Relaxed surfaces of WGe2 (I4/mmm)

Miller indices refer to the conventional cell with roughly a = 3.3 Å, c = 8.2 Å. A slab's termination, or an adsorbate's site, needn't be the most stable one. Unless it was free, the lattice is the bulk crystal's, which may come from another functional.

A (001) slab (6 Ge and 3 W atoms), relaxed in r2SCAN:
9
Lattice="3.3233 0 0 0 3.3233 0 0 0 25.5738" pbc="T T F"
Ge 0 0 7.331
W 1.662 1.662 8.735
Ge 0 0 9.996
Ge 1.662 1.662 11.448
W 0 0 12.787
Ge 1.662 1.662 14.126
Ge 0 0 15.578
W 1.662 1.662 16.839
Ge 0 0 18.243

A (001) slab with H added as an adsorbate (24 Ge, 1 H and 12 W atoms), relaxed in r2SCAN with the first 20 atoms held:
37
Lattice="6.6466 0 0 0 6.6466 0 0 0 25.5738" pbc="T T F"
Ge 0 0 6.081
Ge 3.323 0 6.081
Ge 0 3.323 6.081
Ge 3.323 3.323 6.081
W 1.662 1.662 7.485
W 4.985 1.662 7.485
W 1.662 4.985 7.485
W 4.985 4.985 7.485
Ge 0 0 8.746
Ge 3.323 0 8.746
Ge 0 3.323 8.746
Ge 3.323 3.323 8.746
Ge 1.662 1.662 10.198
Ge 4.985 1.662 10.198
Ge 1.662 4.985 10.198
Ge 4.985 4.985 10.198
W 0 0 11.537
W 3.323 0 11.537
W 0 3.323 11.537
W 3.323 3.323 11.537
Ge 1.659 1.659 12.876
Ge 4.987 1.659 12.876
Ge 1.659 4.987 12.876
Ge 4.987 4.987 12.876
Ge 3.323 3.323 14.292
Ge 6.646 6.646 14.271
Ge 3.323 0 14.37
Ge 0 3.323 14.37
W 1.647 1.647 15.588
W 4.999 1.647 15.588
W 1.647 4.999 15.588
W 4.998 4.998 15.588
Ge 3.323 3.323 16.866
Ge -0.001 -0.001 16.968
Ge 6.644 3.323 17.108
Ge 3.323 6.644 17.108
H 6.646 6.646 18.509

A (001) slab with H added as an adsorbate (24 Ge, 1 H and 12 W atoms), relaxed in r2SCAN with the first 20 atoms held:
37
Lattice="6.6466 0 0 0 6.6466 0 0 0 25.5738" pbc="T T F"
Ge 0 0 6.081
Ge 3.323 0 6.081
Ge 0 3.323 6.081
Ge 3.323 3.323 6.081
W 1.662 1.662 7.485
W 4.985 1.662 7.485
W 1.662 4.985 7.485
W 4.985 4.985 7.485
Ge 0 0 8.746
Ge 3.323 0 8.746
Ge 0 3.323 8.746
Ge 3.323 3.323 8.746
Ge 1.662 1.662 10.198
Ge 4.985 1.662 10.198
Ge 1.662 4.985 10.198
Ge 4.985 4.985 10.198
W 0 0 11.537
W 3.323 0 11.537
W 0 3.323 11.537
W 3.323 3.323 11.537
Ge 1.662 1.662 12.856
Ge 4.985 1.662 12.885
Ge 1.662 4.985 12.885
Ge 4.985 4.985 12.879
Ge 0.013 0.013 14.349
Ge 3.31 0.013 14.349
Ge 0.013 3.31 14.349
Ge 3.31 3.31 14.349
W 4.985 4.985 15.49
W 1.662 1.662 15.62
W 4.985 1.662 15.693
W 1.662 4.985 15.693
Ge 3.345 3.345 17.016
Ge 6.625 3.345 17.016
Ge 3.345 6.625 17.016
Ge 6.625 6.625 17.016
H 1.662 1.662 17.36

A (001) slab with OH added as an adsorbate (24 Ge, 1 H, 1 O and 12 W atoms), relaxed in r2SCAN with the first 20 atoms held:
38
Lattice="6.6466 0 0 0 6.6466 0 0 0 25.5738" pbc="T T F"
Ge 0 0 6.081
Ge 3.323 0 6.081
Ge 0 3.323 6.081
Ge 3.323 3.323 6.081
W 1.662 1.662 7.485
W 4.985 1.662 7.485
W 1.662 4.985 7.485
W 4.985 4.985 7.485
Ge 0 0 8.746
Ge 3.323 0 8.746
Ge 0 3.323 8.746
Ge 3.323 3.323 8.746
Ge 1.662 1.662 10.198
Ge 4.985 1.662 10.198
Ge 1.662 4.985 10.198
Ge 4.985 4.985 10.198
W 0 0 11.537
W 3.323 0 11.537
W 0 3.323 11.537
W 3.323 3.323 11.537
Ge 1.661 1.662 12.878
Ge 4.986 1.662 12.878
Ge 1.661 4.984 12.877
Ge 4.986 4.985 12.879
Ge 3.322 0.001 14.291
Ge -0.001 3.323 14.26
Ge 0.001 0 14.386
Ge 3.322 3.321 14.386
W 1.642 1.68 15.597
W 4.992 1.669 15.577
W 1.654 4.977 15.577
W 5.004 4.966 15.599
Ge 3.323 0 16.859
Ge 6.643 3.327 16.939
Ge 3.33 3.319 17.147
Ge 6.643 6.638 17.149
O 6.585 3.403 18.731
H 0.495 2.723 19.126
